Relaxed structures from a DFT study of acetylacetone (enol) adsorbed on fluorinated monoclinic HfO2(-111), with 18.3 F per nm²

They can include metastable forms and reference structures, such as a clean host or a free molecule. Learned potentials proposed many of the starting structures, and made any amorphous part.

A slab (C5F48H8Hf36O50), relaxed in r2SCAN+rVV10 with the first 48 atoms held:
147
Lattice="11.8704 0 0 -4.9449 11.0328 0 0 0 32" pbc="T T F"
F 9.338 1.95 5.002
F 3.736 5.632 5
F -1.868 9.308 5
F 0.893 5.012 5.549
F 6.496 1.331 5.55
F 7.156 8.689 5.55
F 2.478 2.905 5.79
F 8.741 6.584 5.793
F 3.136 10.257 5.793
F -0.059 2.375 5.91
F 6.208 6.051 5.912
F 0.603 9.726 5.913
F 7.902 3.656 6.112
F 2.297 7.333 6.113
F -3.308 11.009 6.113
F 10.588 0.273 6.436
F 4.982 3.952 6.436
F -0.624 7.63 6.437
O 4.238 0.622 6.831
Hf 9.644 2.478 6.787
O -1.368 4.301 6.831
Hf 4.039 6.155 6.787
O 4.898 7.978 6.832
Hf -1.566 9.832 6.787
Hf 6.326 0.195 7.047
Hf 0.721 3.875 7.045
Hf 6.986 7.552 7.046
Hf 3.796 2.488 7.232
Hf -1.809 6.166 7.234
Hf 4.457 9.844 7.234
F 8.348 0.873 7.5
F 2.743 4.551 7.499
F -2.862 8.229 7.502
Hf 0.484 0.349 7.714
Hf 6.749 4.027 7.713
Hf 1.143 7.705 7.713
F 1.806 2.053 7.871
O 5.873 2.157 7.941
F 8.072 5.729 7.873
O 0.267 5.835 7.941
F 2.467 9.407 7.875
O 6.533 9.512 7.942
O -0.677 2.062 8.205
O 5.588 5.74 8.205
O -0.017 9.419 8.206
O 8.494 3.226 8.455
O 2.889 6.904 8.455
O -2.716 10.583 8.455
O 3.809 2.921 9.165
O -1.802 6.597 9.207
O 4.471 10.281 9.156
O 6.625 0.188 9.468
O 0.995 3.919 9.505
O 7.246 7.499 9.476
O 0.196 0.277 9.801
O 6.474 3.927 9.808
O 0.889 7.608 9.811
Hf 5.509 1.955 10.07
Hf 6.196 9.308 10.062
O 4.239 0.398 10.222
Hf -0.144 5.695 10.158
Hf -0.283 2.332 10.297
O -1.413 4.115 10.259
Hf 5.985 5.986 10.291
O 4.86 7.764 10.255
Hf 0.353 9.651 10.281
Hf 8.527 3.47 10.503
Hf 2.938 7.15 10.492
O -1.56 9.037 10.54
Hf -2.694 10.816 10.514
O 9.653 1.677 10.586
O 4.027 5.362 10.568
Hf 8.36 0.117 10.689
Hf 2.731 3.794 10.704
Hf -2.861 7.498 10.81
O 1.734 1.874 10.976
O 8.005 5.497 11.029
O 2.406 9.209 11.026
O -3.938 9.267 11.138
O 7.247 1.886 11.322
O 1.647 5.619 11.394
O 4.428 2.819 11.602
O 5.057 10.122 11.602
O -1.08 6.623 11.76
O -0.195 2.755 12.35
O 6.045 6.392 12.371
O 0.327 9.731 12.399
O 2.833 0.241 12.512
O 8.928 3.675 12.585
O 3.275 7.367 12.656
F 0.064 0.272 12.772
O 2.417 3.634 12.872
F 6.414 3.753 12.853
O 8.636 7.19 12.909
O 3.063 10.978 12.875
Hf 1.515 1.723 13.094
Hf 7.792 5.392 13.129
Hf 2.153 9.137 13.095
F 5.546 1.194 13.323
F 6.456 8.814 13.412
Hf 4.462 3.255 13.526
F 0.879 7.39 13.48
Hf 5.153 10.704 13.482
F 0.03 5.057 13.639
Hf 2.136 5.619 13.617
Hf 7.571 1.953 13.697
O 4.172 5.175 13.815
Hf -1.307 7.113 13.793
O 9.657 1.559 13.893
Hf -0.818 10.648 13.946
Hf -1.332 3.38 13.967
Hf 5.008 7.042 13.989
O -1.903 8.993 14.198
F -2.257 5.343 14.335
F 4.059 9.126 14.298
F 3.257 1.864 14.433
F 0.472 2.379 14.696
F 6.54 5.742 14.716
F 1.088 9.706 14.714
F -3.287 11.024 14.67
F 8.145 3.544 14.819
F 5.739 2.882 15.002
F 3.139 6.976 15.047
Hf -3.962 9.094 15.052
F 6.211 10.455 15.192
F 7.475 0.894 15.271
F 1.91 4.715 15.301
F -0.49 6.901 15.526
F -3.223 7.337 15.511
F 6.084 7.95 15.567
F -0.779 11.012 15.836
F -1.319 3.35 15.938
H -0.55 2.008 16.766
O -3.706 9.702 16.923
H 1.415 3.503 16.969
O -0.058 1.213 17.095
H -1.257 8.95 17.393
C 1.048 1.556 17.685
C -2.867 10.292 17.713
C 1.276 2.999 17.932
C 1.989 0.601 18.071
C -1.765 9.437 18.229
H 0.391 3.448 18.389
H 2.819 0.979 18.649
H 2.151 3.176 18.55
H -2.203 8.641 18.838
H -1.045 10 18.815

A slab (C5F48H8Hf36O50), relaxed in r2SCAN+rVV10 with the first 48 atoms held:
147
Lattice="11.8704 0 0 -4.9449 11.0328 0 0 0 32" pbc="T T F"
F 9.338 1.95 5.002
F 3.736 5.632 5
F -1.868 9.308 5
F 0.893 5.012 5.549
F 6.496 1.331 5.55
F 7.156 8.689 5.55
F 2.478 2.905 5.79
F 8.741 6.584 5.793
F 3.136 10.257 5.793
F -0.059 2.375 5.91
F 6.208 6.051 5.912
F 0.603 9.726 5.913
F 7.902 3.656 6.112
F 2.297 7.333 6.113
F -3.308 11.009 6.113
F 10.588 0.273 6.436
F 4.982 3.952 6.436
F -0.624 7.63 6.437
O 4.238 0.622 6.831
Hf 9.644 2.478 6.787
O -1.368 4.301 6.831
Hf 4.039 6.155 6.787
O 4.898 7.978 6.832
Hf -1.566 9.832 6.787
Hf 6.326 0.195 7.047
Hf 0.721 3.875 7.045
Hf 6.986 7.552 7.046
Hf 3.796 2.488 7.232
Hf -1.809 6.166 7.234
Hf 4.457 9.844 7.234
F 8.348 0.873 7.5
F 2.743 4.551 7.499
F -2.862 8.229 7.502
Hf 0.484 0.349 7.714
Hf 6.749 4.027 7.713
Hf 1.143 7.705 7.713
F 1.806 2.053 7.871
O 5.873 2.157 7.941
F 8.072 5.729 7.873
O 0.267 5.835 7.941
F 2.467 9.407 7.875
O 6.533 9.512 7.942
O -0.677 2.062 8.205
O 5.588 5.74 8.205
O -0.017 9.419 8.206
O 8.494 3.226 8.455
O 2.889 6.904 8.455
O -2.716 10.583 8.455
O 3.816 2.924 9.149
O -1.793 6.611 9.165
O 4.46 10.28 9.216
O 6.598 0.139 9.49
O 1.022 3.873 9.461
O 7.258 7.601 9.511
O 0.223 0.251 9.818
O 6.462 3.95 9.798
O 0.882 7.614 9.815
Hf 5.542 1.952 10.061
Hf -0.113 5.642 10.083
O -1.371 4.076 10.184
Hf 6.122 9.371 10.16
O 4.208 0.409 10.253
Hf -0.297 2.305 10.275
Hf 5.991 6.009 10.294
O 4.852 7.794 10.265
Hf 0.383 9.662 10.296
Hf 8.525 3.462 10.508
Hf 2.929 7.15 10.499
Hf -2.665 10.828 10.491
O 9.665 1.677 10.57
O 4.046 5.358 10.582
O -1.575 9.043 10.562
Hf 2.757 3.791 10.67
Hf -2.861 7.47 10.72
Hf 8.349 0.145 10.834
O 1.757 1.853 11.006
O 8.008 5.545 10.957
O 7.279 1.911 11.149
O 2.417 9.176 11.076
O 1.635 5.559 11.326
O -3.957 9.3 11.395
O 4.401 2.778 11.586
O -1.183 6.487 11.619
O 5.12 10.271 11.779
O 6.092 6.423 12.335
O -0.265 2.506 12.375
O 0.434 10.035 12.37
O 9.12 3.923 12.489
O 2.628 0.041 12.641
O 3.298 7.289 12.598
F 6.346 3.927 12.743
O 2.437 3.624 12.863
O -3.212 7.304 12.88
F 0.772 7.392 12.932
O 2.956 10.921 13.032
Hf 1.512 1.799 13.089
Hf 7.783 5.387 13.079
Hf 2.162 9.026 13.161
F 5.739 1.429 13.315
F 0.202 0.064 13.369
F -0.055 4.979 13.447
Hf 4.521 3.334 13.473
Hf 2.04 5.634 13.599
Hf -1.196 6.941 13.598
F 6.29 8.736 13.593
Hf -3.495 9.307 13.627
O -1.477 8.882 13.763
Hf 4.989 10.726 13.818
Hf -1.448 3.321 13.932
O 4.08 5.215 13.932
Hf 4.973 7.031 13.983
Hf -0.618 10.709 13.96
O 9.435 1.6 14.127
F 3.41 1.779 14.316
F 3.994 8.977 14.276
F -2.412 5.498 14.436
F 7.968 3.524 14.606
F 0.45 2.328 14.708
F 6.695 5.934 14.697
F 0.891 9.382 14.715
Hf 7.348 1.555 14.805
F 2.414 7.247 14.796
F -2.513 10.668 15.028
F 5.633 3.014 15.137
F 1.799 4.68 15.229
F -0.22 6.788 15.251
F -3.7 8.348 15.277
F 5.541 0.542 15.475
F 5.944 10.516 15.481
F 3.272 10.961 15.523
F -1.399 3.655 15.821
F 5.012 7.285 15.872
O 7.5 2.174 16.764
H 10.03 1.268 16.902
H 6.359 3.595 16.902
O 6.334 4.519 17.229
H 7.667 6.821 17.252
C 8.478 2.585 17.523
C 9.568 1.627 17.823
C 7.466 4.815 17.804
C 8.473 3.88 18.031
C 7.583 6.238 18.177
H 9.137 0.747 18.309
H 10.331 2.072 18.454
H 9.348 4.209 18.571
H 6.665 6.575 18.661
H 8.45 6.427 18.803

A slab (C5F48H8Hf36O50), relaxed in r2SCAN+rVV10 with the first 48 atoms held:
147
Lattice="11.8704 0 0 -4.9449 11.0328 0 0 0 32" pbc="T T F"
F 9.338 1.95 5.002
F 3.736 5.632 5
F -1.868 9.308 5
F 0.893 5.012 5.549
F 6.496 1.331 5.55
F 7.156 8.689 5.55
F 2.478 2.905 5.79
F 8.741 6.584 5.793
F 3.136 10.257 5.793
F -0.059 2.375 5.91
F 6.208 6.051 5.912
F 0.603 9.726 5.913
F 7.902 3.656 6.112
F 2.297 7.333 6.113
F -3.308 11.009 6.113
F 10.588 0.273 6.436
F 4.982 3.952 6.436
F -0.624 7.63 6.437
O 4.238 0.622 6.831
Hf 9.644 2.478 6.787
O -1.368 4.301 6.831
Hf 4.039 6.155 6.787
O 4.898 7.978 6.832
Hf -1.566 9.832 6.787
Hf 6.326 0.195 7.047
Hf 0.721 3.875 7.045
Hf 6.986 7.552 7.046
Hf 3.796 2.488 7.232
Hf -1.809 6.166 7.234
Hf 4.457 9.844 7.234
F 8.348 0.873 7.5
F 2.743 4.551 7.499
F -2.862 8.229 7.502
Hf 0.484 0.349 7.714
Hf 6.749 4.027 7.713
Hf 1.143 7.705 7.713
F 1.806 2.053 7.871
O 5.873 2.157 7.941
F 8.072 5.729 7.873
O 0.267 5.835 7.941
F 2.467 9.407 7.875
O 6.533 9.512 7.942
O -0.677 2.062 8.205
O 5.588 5.74 8.205
O -0.017 9.419 8.206
O 8.494 3.226 8.455
O 2.889 6.904 8.455
O -2.716 10.583 8.455
O 3.812 2.916 9.166
O -1.786 6.616 9.168
O 4.458 10.286 9.192
O 6.605 0.139 9.487
O 1.03 3.888 9.493
O 7.249 7.58 9.483
O 0.217 0.262 9.815
O 6.469 3.947 9.804
O 0.888 7.617 9.821
Hf 5.531 1.958 10.08
Hf -0.128 5.651 10.107
Hf 6.142 9.352 10.112
O -1.387 4.085 10.181
O 4.219 0.405 10.254
Hf -0.275 2.323 10.289
Hf 5.985 5.994 10.27
O 4.857 7.785 10.284
Hf 0.382 9.666 10.309
Hf 8.53 3.456 10.517
Hf 2.927 7.151 10.496
Hf -2.671 10.826 10.489
O 9.68 1.681 10.596
O 4.022 5.36 10.552
O -1.56 9.038 10.562
Hf 2.771 3.779 10.713
Hf -2.856 7.486 10.717
Hf 8.347 0.147 10.788
O 8.015 5.551 10.948
O 1.788 1.844 11.003
O 2.422 9.188 11.099
O 7.274 1.901 11.175
O -3.964 9.283 11.33
O 1.62 5.58 11.362
O 4.476 2.797 11.643
O -1.205 6.494 11.655
O 5.064 10.212 11.693
O -0.157 2.712 12.339
O 6.02 6.239 12.322
O 0.426 10.011 12.407
O 9.067 3.904 12.536
O 3.256 7.263 12.613
O -2.298 11.026 12.567
F 0.134 0.161 12.912
O 2.444 3.66 12.891
O -3.236 7.345 12.862
F 6.472 3.793 12.988
Hf 7.791 5.423 13.043
F 0.691 7.474 12.956
O 3.018 10.937 13.045
Hf 1.536 1.776 13.095
Hf 2.136 9.048 13.176
F 6.27 8.597 13.291
F -0.062 5.096 13.541
Hf 4.558 3.41 13.572
Hf 2.02 5.681 13.559
F 5.793 1.326 13.72
Hf -1.265 7.026 13.653
Hf -3.649 9.37 13.686
Hf 5.121 10.667 13.662
O 9.7 1.557 13.901
Hf -1.385 3.378 13.924
O 4.013 5.266 13.988
Hf 4.978 7.013 13.965
O -1.582 8.971 13.958
Hf -0.725 10.752 13.958
F 3.437 1.769 14.112
F 4.057 8.954 14.204
F -2.436 5.505 14.428
Hf 7.675 1.38 14.648
F 0.464 2.33 14.688
F 6.7 5.955 14.68
F 2.237 7.393 14.759
F 1.151 9.91 14.775
F -3.031 11.017 14.783
F 8.124 3.283 14.867
F 6.514 10.198 15.016
F 8.164 8.251 15.239
F 5.343 3.219 15.332
F 1.789 4.776 15.288
F -0.354 6.936 15.341
F 3.894 10.968 15.463
F -1.295 3.683 15.808
F 4.909 7.228 15.855
O 4.174 0.162 15.955
H 2.285 3.422 16.273
F 6.895 1.226 16.361
O 2.719 2.557 16.457
C 4.458 0.29 17.189
C 3.498 2.59 17.51
H 1.188 10.075 17.453
H 4.053 4.611 17.619
H -0.354 9.249 17.583
C 4.212 1.475 17.907
C 0.174 10.166 17.852
C 3.555 3.872 18.256
H 2.548 4.246 18.458
H 4.688 1.543 18.874
H 0.22 10.275 18.932
H 4.112 3.781 19.184

A slab (F48Hf36O48), relaxed in r2SCAN+rVV10 with the first 48 atoms held:
132
Lattice="11.8704 0 0 -4.9449 11.0328 0 0 0 28" pbc="T T F"
F 9.338 1.95 5.002
F 3.736 5.632 5
F -1.868 9.308 5
F 6.496 1.331 5.55
F 0.893 5.012 5.549
F 7.156 8.689 5.55
F 2.478 2.905 5.79
F 8.741 6.584 5.793
F 3.136 10.257 5.793
F -0.059 2.375 5.91
F 6.208 6.051 5.912
F 0.603 9.726 5.913
F 7.902 3.656 6.112
F 2.297 7.333 6.113
F -3.308 11.009 6.113
F 10.588 0.273 6.436
F 4.982 3.952 6.436
F -0.624 7.63 6.437
O 4.238 0.622 6.831
Hf 9.644 2.478 6.787
O -1.368 4.301 6.831
Hf 4.039 6.155 6.787
O 4.898 7.978 6.832
Hf -1.566 9.832 6.787
Hf 6.326 0.195 7.047
Hf 0.721 3.875 7.045
Hf 6.986 7.552 7.046
Hf 3.796 2.488 7.232
Hf -1.809 6.166 7.234
Hf 4.457 9.844 7.234
F 8.348 0.873 7.5
F 2.743 4.551 7.499
F -2.862 8.229 7.502
Hf 0.484 0.349 7.714
Hf 6.749 4.027 7.713
Hf 1.143 7.705 7.713
F 1.806 2.053 7.871
O 5.873 2.157 7.941
F 8.072 5.729 7.873
O 0.267 5.835 7.941
F 2.467 9.407 7.875
O 6.533 9.512 7.942
O -0.677 2.062 8.205
O 5.588 5.74 8.205
O -0.017 9.419 8.206
O 8.494 3.226 8.455
O 2.889 6.904 8.455
O -2.716 10.583 8.455
O 3.815 2.92 9.165
O -1.806 6.614 9.197
O 4.469 10.271 9.157
O 6.617 0.187 9.46
O 0.99 3.912 9.49
O 7.252 7.506 9.47
O 0.2 0.268 9.806
O 6.491 3.939 9.82
O 0.877 7.601 9.818
Hf 5.511 1.953 10.075
Hf -0.133 5.677 10.133
Hf 6.19 9.319 10.068
O 4.235 0.401 10.234
Hf -0.286 2.324 10.297
O -1.409 4.116 10.258
Hf 5.984 5.985 10.293
O 4.873 7.768 10.286
Hf 0.368 9.655 10.285
O 9.638 1.69 10.546
Hf 8.532 3.468 10.516
O 4.025 5.359 10.548
Hf 2.936 7.144 10.493
O -1.555 9.032 10.54
Hf -2.685 10.819 10.522
Hf 8.354 0.128 10.693
Hf 2.734 3.79 10.699
Hf -2.862 7.502 10.769
O 1.74 1.867 10.962
O 2.431 9.195 11.002
O 8.027 5.541 11.066
O -3.934 9.252 11.169
O 7.244 1.877 11.315
O 1.634 5.601 11.368
O 4.428 2.825 11.611
O 5.083 10.219 11.59
O -1.196 6.572 11.732
O -0.226 2.657 12.349
O 6.013 6.266 12.375
O 0.375 9.781 12.367
O 2.792 0.218 12.543
O 8.928 3.671 12.595
O 3.298 7.351 12.637
O 2.394 3.611 12.849
F 0.152 0.131 12.882
F 6.424 3.686 12.886
O 3.059 10.954 12.867
Hf 1.493 1.729 13.088
Hf 7.762 5.33 13.143
Hf 2.162 9.117 13.089
O 8.505 7.26 13.169
F 6.248 8.688 13.188
F 5.511 1.158 13.304
F 0.876 7.34 13.295
Hf 4.451 3.194 13.548
F -0.036 4.995 13.515
Hf 5.161 10.653 13.507
Hf 2.095 5.562 13.643
Hf -1.21 6.973 13.743
Hf 7.536 1.871 13.765
O 4.126 5.104 13.849
O 9.637 1.483 13.956
Hf -1.367 3.31 14.038
Hf 4.957 6.964 13.96
O -1.738 8.844 14.043
Hf -0.818 10.601 13.974
F 4.028 9.118 14.337
F 3.194 1.858 14.447
F -2.341 5.374 14.378
Hf -3.88 8.883 14.527
F 0.371 2.166 14.702
F 6.522 5.595 14.718
F 1.063 9.559 14.698
F -3.074 10.72 14.82
F 8.237 3.421 14.867
F 5.788 2.8 14.988
F 3.055 6.933 15.009
F 6.407 10.251 15.093
F 7.42 0.755 15.28
F 1.796 4.62 15.256
F -0.304 6.775 15.414
F 6.158 7.829 15.36
F 4.351 0.071 15.783
F -1.187 3.673 15.882
F -3.274 7.963 16.036

The free adsorbate (C5H8O2), relaxed in r2SCAN+rVV10:
15
C5H8O2
C 1.349 -2.297 0.344
C 0.229 -1.475 -0.263
O -0.569 -1.974 -1.037
C 0.201 -0.072 0.154
C -0.676 0.867 -0.263
C -0.642 2.282 0.209
O -1.647 0.572 -1.146
H 1.284 -3.323 -0.01
H 1.29 -2.276 1.435
H 2.32 -1.874 0.071
H 0.952 0.254 0.862
H -1.591 2.544 0.686
H 0.161 2.446 0.922
H -0.499 2.961 -0.638
H -2.161 1.366 -1.326
